Relaxed surfaces of Mg2AlSbN4 (Pmn21)

Miller indices refer to the conventional cell with roughly a = 6.5 Å, b = 5.9 Å, c = 5.3 Å. A slab's termination, or an adsorbate's site, needn't be the most stable one. Unless it was free, the lattice is the bulk crystal's, which may come from another functional.

A (010) slab (4 Al, 8 Mg, 16 N and 4 Sb atoms), relaxed in r2SCAN:
32
Lattice="5.2868 0 0 0 6.4933 0 0 0 24.0635" pbc="T T F"
N 3.204 1.676 7.25
N 3.204 4.818 7.25
Mg 5.211 1.634 7.354
Mg 5.211 4.86 7.354
Sb 2.651 0 8.145
Al 2.638 3.247 8.12
N 0.744 3.247 8.214
N 0.641 0 8.279
N 3.269 3.247 9.944
N 3.38 0 10.015
Al 5.256 0 10.077
Sb 5.254 3.247 10.06
N 0.551 1.574 10.992
Mg 2.658 1.615 11.045
N 0.551 4.919 10.992
Mg 2.658 4.878 11.045
Mg 0.015 1.632 13.019
Mg 0.015 4.862 13.019
N 3.195 1.672 13.071
N 3.195 4.821 13.071
Sb 2.611 0 14.003
N 0.737 3.247 14.048
Al 2.612 3.247 13.986
N 0.626 0 14.12
N 3.387 0 15.849
N 3.285 3.247 15.784
Al 5.282 0 15.944
Sb 0.008 3.247 15.918
Mg 2.567 1.613 16.709
Mg 2.567 4.88 16.709
N 0.561 1.571 16.813
N 0.561 4.922 16.813

A (110) slab (6 Al, 12 Mg, 24 N and 6 Sb atoms), relaxed in r2SCAN:
48
Lattice="5.2868 0 0 0 8.7349 0 0 0 26.5917" pbc="T T F"
N 0.761 1.805 7.154
Al 2.517 1.638 7.472
Mg 5.222 0.036 7.594
N 3.203 8.687 7.586
N 0.582 4.934 8.226
Mg 2.582 4.933 8.312
N 3.302 3.021 8.379
Sb 0.03 3.097 8.47
Sb 2.614 8.079 9.393
N 0.621 8.164 9.419
Mg 0.008 6.201 9.68
N 3.199 6.217 9.786
N 0.537 2.411 10.337
Mg 2.657 2.523 10.393
N 3.37 0.614 10.716
Al 5.261 0.645 10.739
Al 2.619 5.677 11.531
N 0.74 5.719 11.554
Mg 0.02 3.802 11.812
N 3.191 3.888 11.86
N 0.543 0.085 12.481
Mg 2.651 0.103 12.58
N 3.27 6.878 12.838
Sb 5.263 6.94 12.898
Sb 2.62 3.289 13.694
N 0.626 3.351 13.753
Mg 0.007 1.391 14.012
N 3.187 1.409 14.111
N 0.547 6.342 14.731
Mg 2.663 6.427 14.78
N 3.384 4.511 15.038
Al 5.262 4.552 15.061
Al 2.618 0.849 15.853
N 0.727 0.881 15.876
Mg 0.013 7.706 16.199
N 3.18 7.819 16.255
N 0.555 4.012 16.806
Mg 2.652 4.029 16.912
N 3.265 2.065 17.172
Sb 5.258 2.15 17.199
Sb 2.674 7.133 18.122
N 0.659 7.208 18.213
Mg 5.225 5.296 18.28
N 3.226 5.296 18.366
N 0.56 1.542 19.005
Mg 2.579 1.459 18.998
Al 5.16 8.591 19.119
N 3.405 8.424 19.438

A (120) slab (8 Al, 16 Mg, 32 N and 8 Sb atoms), relaxed in r2SCAN:
64
Lattice="5.2868 0 0 0 14.2404 0 0 0 25.8712" pbc="T T F"
N 3.209 0.749 7.252
Mg 5.216 0.855 7.299
N 0.771 2.652 7.414
Al 2.522 2.377 7.676
N 3.203 11.911 8.595
Mg 5.21 12.011 8.666
Sb 2.636 13.789 8.74
N 0.628 13.893 8.799
N 3.307 3.423 8.955
Sb 0.034 3.471 9.062
N 0.588 5.294 9.38
Mg 2.589 5.275 9.458
N 3.201 9.054 9.88
Mg 5.219 9.033 9.981
Al 2.632 10.844 10.043
N 0.736 10.886 10.115
N 3.366 0.386 10.409
Al 5.256 0.416 10.453
N 0.541 2.214 10.613
Mg 2.662 2.303 10.698
Mg 0.012 6.04 11.161
N 3.203 6.044 11.246
Sb 2.632 7.959 11.426
N 0.638 7.978 11.537
N 3.262 11.61 11.702
Sb 5.253 11.655 11.803
N 0.541 13.575 11.944
Mg 2.658 13.566 12.036
Mg 0.025 3.087 12.45
N 3.195 3.155 12.52
Al 2.619 4.981 12.714
N 0.743 4.989 12.767
N 3.386 8.688 13.104
Al 5.262 8.696 13.157
N 0.551 10.522 13.351
Mg 2.669 10.589 13.421
Mg 0.015 0.111 13.835
N 3.184 0.102 13.927
Sb 2.609 2.022 14.068
N 0.619 2.066 14.169
N 3.281 5.698 14.334
Sb 5.275 5.718 14.445
N 0.559 7.633 14.625
Mg 2.655 7.637 14.711
Mg 0.019 11.374 15.174
N 3.184 11.462 15.259
Al 2.612 13.26 15.418
N 0.723 13.29 15.463
N 3.379 2.79 15.756
Al 5.276 2.832 15.828
Mg 2.575 4.644 15.89
N 0.557 4.623 15.991
Mg 5.232 8.402 16.414
N 3.231 8.383 16.491
Sb 2.677 10.205 16.809
N 0.663 10.254 16.916
N 3.271 14.024 17.072
Sb 5.28 14.128 17.131
Mg 2.566 1.666 17.206
N 0.56 1.766 17.276
Al 5.165 11.299 18.196
N 3.415 11.024 18.458
Mg 2.572 12.822 18.573
N 0.566 12.928 18.619

A (230) slab (14 Al, 28 Mg, 56 N and 14 Sb atoms), relaxed in r2SCAN:
112
Lattice="5.2868 0 0 0 22.7159 0 0 0 27.6877" pbc="T T F"
N 3.206 0.473 7.219
N 0.769 2.385 7.179
Mg 5.213 0.583 7.252
Al 2.52 2.138 7.468
N 3.305 3.32 8.623
Sb 0.031 3.377 8.727
Sb 2.634 22.158 8.831
N 0.585 5.224 8.86
Mg 2.585 5.205 8.941
N 0.765 10.906 8.874
N 3.2 20.275 8.907
N 0.625 22.27 8.876
N 3.207 9.008 8.957
Mg 5.225 9.089 8.981
Mg 5.208 20.382 8.965
Al 2.52 10.686 9.157
N 3.304 11.874 10.307
N 3.364 0.469 10.389
Al 5.253 0.499 10.433
N 0.537 2.306 10.407
Sb 0.034 11.932 10.408
Mg 2.661 2.405 10.484
Mg 0.009 6.179 10.532
N 0.586 13.783 10.498
N 3.199 17.579 10.529
N 0.733 19.425 10.533
Al 2.63 19.377 10.469
N 3.202 6.173 10.637
Sb 2.617 8.075 10.617
Mg 2.588 13.776 10.579
Mg 5.218 17.568 10.63
N 0.623 8.152 10.662
N 3.26 20.332 12.025
N 0.541 22.306 12.027
Mg 0.022 3.399 12.127
N 0.539 10.903 12.116
Sb 5.25 20.386 12.119
Mg 2.655 22.313 12.123
N 3.19 3.474 12.188
Al 2.621 5.297 12.235
N 3.371 9.067 12.161
Al 5.263 9.095 12.188
Mg 2.658 11.005 12.188
Mg 0.011 14.741 12.177
Sb 2.63 16.68 12.2
N 0.741 5.333 12.27
N 3.2 14.756 12.263
N 0.636 16.712 12.306
Mg 0.01 0.591 13.794
N 3.27 6.228 13.751
Sb 5.265 6.277 13.823
N 0.542 8.207 13.796
Mg 0.023 11.985 13.831
N 3.385 17.603 13.779
Al 5.26 17.618 13.829
N 0.55 19.451 13.792
N 3.185 0.588 13.892
Sb 2.622 2.518 13.864
N 0.627 2.567 13.937
Mg 2.654 8.204 13.894
N 3.194 12.06 13.895
N 0.741 13.908 13.909
Al 2.617 13.893 13.859
Mg 2.666 19.526 13.856
N 3.384 3.462 15.418
N 3.28 14.799 15.381
N 0.557 16.755 15.425
Al 5.264 3.498 15.453
N 0.547 5.321 15.5
Sb 5.274 14.831 15.488
Mg 2.654 16.77 15.511
Mg 0.015 20.506 15.5
N 0.728 22.444 15.526
Al 2.62 22.416 15.5
Mg 2.665 5.396 15.561
Mg 0.011 9.198 15.565
Sb 2.607 11.125 15.568
N 3.182 20.607 15.572
N 3.185 9.205 15.661
N 0.617 11.179 15.662
N 3.267 0.643 17.025
Sb 5.26 0.72 17.07
N 0.558 2.622 17.051
Mg 2.575 13.943 17.057
Mg 5.231 17.735 17.108
Mg 2.652 2.616 17.156
Mg 0.018 6.39 17.203
N 3.376 12.086 17.155
Al 5.274 12.134 17.219
N 0.555 13.932 17.158
N 3.229 17.728 17.19
N 3.181 6.489 17.281
N 0.721 8.326 17.298
Al 2.61 8.296 17.255
Sb 2.677 19.578 17.279
N 0.661 19.637 17.38
Al 5.164 20.825 18.531
Mg 5.228 3.59 18.747
Mg 2.565 11.129 18.723
Mg 2.582 22.422 18.706
N 0.563 22.502 18.731
N 3.229 3.571 18.827
N 3.269 9.241 18.812
N 0.557 11.236 18.78
N 3.408 20.604 18.813
Sb 5.278 9.353 18.857
Sb 2.674 5.418 18.96
N 0.661 5.474 19.064
Al 5.163 6.657 20.22
Mg 2.57 8.212 20.435
N 3.412 6.41 20.509
N 0.563 8.322 20.468
